Relaxed surfaces of GdCo (I41/amd)

Miller indices refer to the conventional cell with roughly a = 4.0 Å, c = 21.1 Å. A slab's termination, or an adsorbate's site, needn't be the most stable one. Unless it was free, the lattice is the bulk crystal's, which may come from another functional.

A (001) slab (4 Co and 4 Gd atoms, net moment 26.5 μB), relaxed in r2SCAN:
8
Lattice="3.9396 0 0 0 3.9396 0 0 0 24.0468" pbc="T T F"
Gd 0 0.985 7.718
Co 1.97 2.955 8.727
Co 0 2.955 9.784
Gd 1.97 0.985 10.812
Gd 0 2.955 13.235
Co 1.97 0.985 14.263
Co 1.97 2.955 15.32
Gd 0 0.985 16.329
